Relaxed surfaces of ScHf3N4 (Cmmm)

Miller indices refer to the conventional cell with roughly a = 9.0 Å, b = 6.4 Å, c = 3.2 Å. A slab's termination, or an adsorbate's site, needn't be the most stable one. Unless it was free, the lattice is the bulk crystal's, which may come from another functional.

A (100) slab (9 Hf, 12 N and 3 Sc atoms), relaxed in r2SCAN with the first 8 atoms held:
24
Lattice="3.1942 0 0 0 6.3863 0 0 0 26.2857" pbc="T T F"
Hf 0 0 12.013
N 1.597 1.585 12.013
Sc 0 3.193 12.013
N 1.597 4.802 12.013
N 0 0 14.268
Hf 1.597 1.597 14.27
N 0 3.193 14.272
Hf 1.597 4.79 14.27
N 1.597 1.643 7.488
N 1.597 4.744 7.488
Sc 0 0 7.563
Hf 0 3.193 7.604
N 0 0 9.731
N 0 3.193 9.71
Hf 1.597 1.557 9.786
Hf 1.597 4.83 9.786
Sc 0 0 16.495
N 1.597 1.592 16.532
Hf 0 3.193 16.509
N 1.597 4.794 16.532
Hf 1.597 1.601 18.649
Hf 1.597 4.785 18.649
N 0 0 18.822
N 0 3.193 18.847

A (021) slab (15 Hf, 20 N and 5 Sc atoms), relaxed in r2SCAN:
40
Lattice="6.3851 0 0 0.0046 6.3851 0 0 0 24.0501" pbc="T T F"
N 1.571 1.57 7.477
N 4.804 1.576 7.467
N 1.58 4.803 7.467
N 4.806 4.802 7.463
Sc 3.191 3.189 7.569
Hf 6.379 3.192 7.626
Hf 3.197 6.377 7.626
Hf 6.388 6.384 7.614
N 6.385 6.38 9.733
N 3.184 0.004 9.768
Sc 1.606 1.605 9.79
Hf 4.773 1.608 9.773
N 0.006 3.184 9.768
N 3.189 3.187 9.762
Hf 1.611 4.772 9.773
Hf 4.778 4.774 9.775
N 1.595 1.594 12.027
N 4.79 1.592 12.025
Hf 3.193 3.19 12.025
Hf 6.385 3.19 12.025
N 1.596 4.788 12.025
N 4.791 4.787 12.023
Hf 3.195 6.383 12.025
Sc 6.388 6.383 12.025
N 0.001 0.001 14.317
Hf 1.608 1.606 14.275
Hf 4.774 1.609 14.277
N 3.196 3.194 14.288
N 6.379 3.197 14.282
Hf 1.613 4.773 14.277
Sc 4.78 4.776 14.26
N 3.201 6.377 14.282
Hf 3.189 0.004 16.424
Hf 0.006 3.189 16.424
Hf 6.387 6.382 16.436
Sc 3.194 3.192 16.481
N 1.579 1.578 16.587
N 4.806 1.578 16.583
N 1.581 4.805 16.583
N 4.814 4.811 16.573
